Relaxed point defects in ScTaHf4Si4 (P4/mnc)

Each is one defect in a periodic cell, named by the atoms that it adds and removes. Nearby atoms may have rearranged, and its site needn't be the most stable one. Unless it was free, the lattice is the bulk crystal's, which may come from another functional.

One Sc vacancy (Hf24Sc5Si24Ta6), relaxed in r2SCAN:
59
Lattice="-6.9065 6.9065 0 0 -6.9065 7.3802 13.8129 -6.9065 14.7603" pbc="T T T"
Ta -3.453 3.453 0
Hf -5.745 4.713 1.826
Si -0.842 -2.575 3.703
Si 2.562 -0.85 3.7
Si -2.579 0.842 3.704
Sc -3.458 3.451 3.681
Ta -0.006 -0.004 3.786
Hf 1.196 -2.267 5.542
Hf -2.259 -1.207 5.544
Hf -1.211 2.248 5.55
Hf -4.717 1.16 5.553
Si 0.876 -4.287 7.386
Ta 3.442 -3.464 7.386
Si -0.876 -2.626 7.388
Si 6.024 -2.615 7.379
Si -4.28 -0.888 7.383
Si 2.611 -0.884 7.383
Sc -0.005 -0.006 7.375
Si -2.627 0.869 7.388
Hf 2.19 -5.748 9.211
Hf -1.169 -4.712 9.214
Hf 5.703 -4.661 9.222
Hf 1.195 -2.261 9.234
Hf -2.256 -1.206 9.227
Hf 4.648 -1.197 9.218
Hf 2.255 1.202 9.226
Ta 6.906 -6.906 11.07
Si 4.322 -6.069 11.068
Si 0.843 -4.342 11.083
Si 7.749 -4.319 11.07
Sc 3.453 -3.453 11.07
Si -0.842 -2.587 11.071
Si 6.064 -2.564 11.057
Si 2.585 -0.837 11.073
Hf 4.652 -8.109 12.915
Hf 2.258 -5.71 12.922
Hf 9.162 -5.7 12.913
Hf 5.711 -4.645 12.907
Hf 1.203 -2.246 12.918
Hf 8.075 -2.195 12.926
Hf 4.716 -1.158 12.93
Si 9.534 -7.776 14.753
Sc 6.911 -6.9 14.766
Si 4.296 -6.022 14.757
Si 11.187 -6.019 14.757
Si 0.883 -4.291 14.761
Si 7.782 -4.28 14.753
Ta 3.464 -3.443 14.754
Si 6.03 -2.62 14.754
Hf 8.117 -9.155 16.591
Hf 11.624 -8.067 16.587
Hf 9.165 -5.699 16.596
Hf 5.71 -4.64 16.599
Si 9.486 -7.749 18.436
Ta 6.912 -6.902 18.355
Si 4.344 -6.056 18.44
Si 7.749 -4.331 18.438
Sc 10.365 -10.357 18.459
Hf 12.652 -11.619 20.315

One Hf vacancy (Hf23Sc6Si24Ta6), relaxed in r2SCAN:
59
Lattice="-6.9065 6.9065 0 0 -6.9065 7.3802 13.8129 -6.9065 14.7603" pbc="T T T"
Hf -5.707 4.651 1.842
Si -0.843 -2.581 3.687
Si 2.57 -0.844 3.699
Ta -0.004 -0.013 3.694
Si -2.566 0.847 3.686
Sc -3.438 3.455 3.688
Hf 1.2 -2.245 5.523
Hf -2.235 -1.195 5.538
Hf -4.667 1.199 5.544
Hf -1.188 2.249 5.538
Sc 0.005 -6.894 7.39
Si 0.898 -4.25 7.411
Ta 3.47 -3.452 7.368
Si -0.899 -2.627 7.365
Si 6.035 -2.61 7.379
Si -4.292 -0.89 7.367
Si 2.607 -0.935 7.447
Si -2.604 0.872 7.376
Sc 0.02 -0.043 7.469
Hf 2.247 -5.732 9.211
Hf 5.703 -4.657 9.225
Hf -1.177 -4.635 9.23
Hf -2.272 -1.215 9.24
Hf 4.684 -1.17 9.22
Hf 2.283 1.228 9.227
Sc 3.417 -3.436 10.98
Si -0.784 -2.56 11.043
Si 2.52 -0.845 11.003
Ta 6.908 -6.891 11.091
Si 4.325 -6.061 11.074
Si 0.842 -4.357 11.088
Si 7.746 -4.331 11.073
Si 6.059 -2.574 11.065
Si 4.318 0.837 11.089
Hf 4.655 -8.125 12.904
Hf 2.252 -5.718 12.928
Hf 9.165 -5.707 12.916
Hf 5.687 -4.635 12.914
Hf 1.22 -2.261 12.924
Hf 8.093 -2.252 12.915
Hf 4.635 -1.206 12.897
Sc 6.911 -6.906 14.74
Si 4.291 -6.049 14.74
Ta 10.352 -3.461 14.748
Si 9.522 -7.787 14.759
Si 11.211 -6.021 14.766
Si 0.881 -4.3 14.764
Si 7.781 -4.294 14.756
Ta 3.457 -3.455 14.764
Si 6.023 -2.604 14.761
Hf 8.109 -9.158 16.606
Hf 11.56 -8.099 16.609
Hf 9.166 -5.706 16.605
Hf 5.694 -4.67 16.603
Ta 6.905 -6.905 18.448
Si 7.757 -4.332 18.445
Sc 10.359 -10.359 18.46
Si 9.48 -7.748 18.454
Hf 12.636 -11.567 20.293

One Ta vacancy (Hf24Sc6Si24Ta5), relaxed in r2SCAN:
59
Lattice="-6.9065 6.9065 0 0 -6.9065 7.3802 13.8129 -6.9065 14.7603" pbc="T T T"
Hf -5.697 4.644 1.846
Si -0.841 -2.601 3.685
Si -2.605 0.843 3.687
Sc -3.453 3.453 3.69
Hf 1.202 -2.257 5.532
Hf -2.259 -1.209 5.535
Hf -4.647 1.201 5.521
Hf -1.209 2.262 5.534
Si 0.877 -4.299 7.371
Ta 3.449 -3.461 7.364
Ta -3.449 -3.446 7.397
Si -0.877 -2.607 7.39
Si 6.023 -2.619 7.376
Si -4.299 -0.876 7.377
Si 2.602 -0.88 7.381
Si -2.607 0.876 7.383
Sc -0.001 0.001 7.521
Hf 2.259 -5.697 9.226
Hf -1.202 -4.65 9.228
Hf 5.695 -4.644 9.236
Hf 1.202 -2.262 9.237
Hf -2.259 -1.201 9.239
Hf 4.652 -1.204 9.228
Hf 2.267 1.205 9.229
Si 2.605 -7.749 11.074
Ta 6.913 -6.898 11.064
Si 4.336 -6.07 11.074
Si 0.841 -4.306 11.075
Si 7.75 -4.328 11.067
Sc 3.447 -3.458 11.08
Si -0.829 -2.568 11.072
Si 6.063 -2.578 11.074
Si 2.572 -0.837 11.071
Si 4.334 0.837 11.07
Hf 4.66 -8.104 12.91
Hf 2.264 -5.701 12.921
Hf 9.161 -5.702 12.913
Hf 5.709 -4.657 12.913
Hf 1.194 -2.252 12.912
Hf 8.118 -2.262 12.904
Hf 4.639 -1.205 12.912
Si 9.52 -7.784 14.761
Sc 6.906 -6.906 14.76
Si 4.293 -6.029 14.759
Si 11.211 -6.027 14.76
Si 0.875 -4.305 14.764
Si 7.79 -4.287 14.765
Ta 3.453 -3.453 14.76
Si 6.031 -2.601 14.756
Hf 8.104 -9.156 16.607
Hf 11.549 -8.112 16.6
Hf 9.153 -5.709 16.611
Hf 5.713 -4.654 16.609
Sc 10.366 -10.355 18.441
Si 9.477 -7.743 18.446
Si 7.736 -4.339 18.448
Ta 6.9 -6.915 18.456
Hf 12.61 -11.551 20.284
Sc 6.908 -6.907 21.999

One Si vacancy (Hf24Sc6Si23Ta6), relaxed in r2SCAN:
59
Lattice="-6.9065 6.9065 0 0 -6.9065 7.3802 13.8129 -6.9065 14.7603" pbc="T T T"
Sc 0.002 -0.005 0.008
Hf -5.7 4.657 1.856
Si -0.837 -2.575 3.692
Si 2.567 -0.835 3.735
Ta 0.004 -0.003 3.715
Si -2.572 0.841 3.698
Sc -3.458 3.452 3.711
Hf 1.201 -2.303 5.531
Hf -2.249 -1.206 5.544
Hf -4.648 1.194 5.547
Hf -1.192 2.242 5.54
Si 0.88 -4.294 7.387
Ta -3.45 -3.452 7.383
Ta 3.433 -3.484 7.382
Si -0.865 -2.617 7.385
Si 5.993 -2.615 7.377
Si -4.294 -0.887 7.386
Sc 0.025 -0.027 7.378
Si -2.594 0.871 7.384
Hf 2.26 -5.714 9.226
Hf -1.2 -4.655 9.23
Hf 5.717 -4.662 9.218
Hf 1.189 -2.294 9.239
Hf -2.247 -1.203 9.231
Hf 4.623 -1.192 9.198
Hf 2.274 1.248 9.233
Sc 3.45 -3.448 11.049
Si 2.562 -0.831 11.029
Si 4.345 -6.059 11.071
Si 0.845 -4.335 11.073
Si 7.75 -4.331 11.069
Si -0.846 -2.57 11.087
Si 6.058 -2.565 11.051
Ta -0.004 -0.003 11.068
Hf 4.627 -8.098 12.937
Hf 2.279 -5.66 12.906
Hf 9.162 -5.706 12.909
Hf 5.705 -4.643 12.927
Hf 1.2 -2.254 12.916
Hf 8.102 -2.246 12.909
Hf 4.652 -1.191 12.905
Si 9.518 -7.781 14.753
Sc 6.901 -6.907 14.756
Si 4.26 -6.038 14.759
Si 11.205 -6.021 14.76
Si 0.881 -4.311 14.757
Si 7.791 -4.286 14.757
Ta 3.453 -3.433 14.755
Si 6.026 -2.603 14.758
Hf 8.105 -9.166 16.59
Hf 11.558 -8.098 16.604
Hf 9.162 -5.707 16.601
Hf 5.709 -4.646 16.593
Si 9.476 -7.747 18.446
Ta 6.899 -6.907 18.426
Si 4.341 -6.057 18.442
Sc 10.36 -10.355 18.45
Si 7.749 -4.341 18.45
Hf 12.618 -11.563 20.299
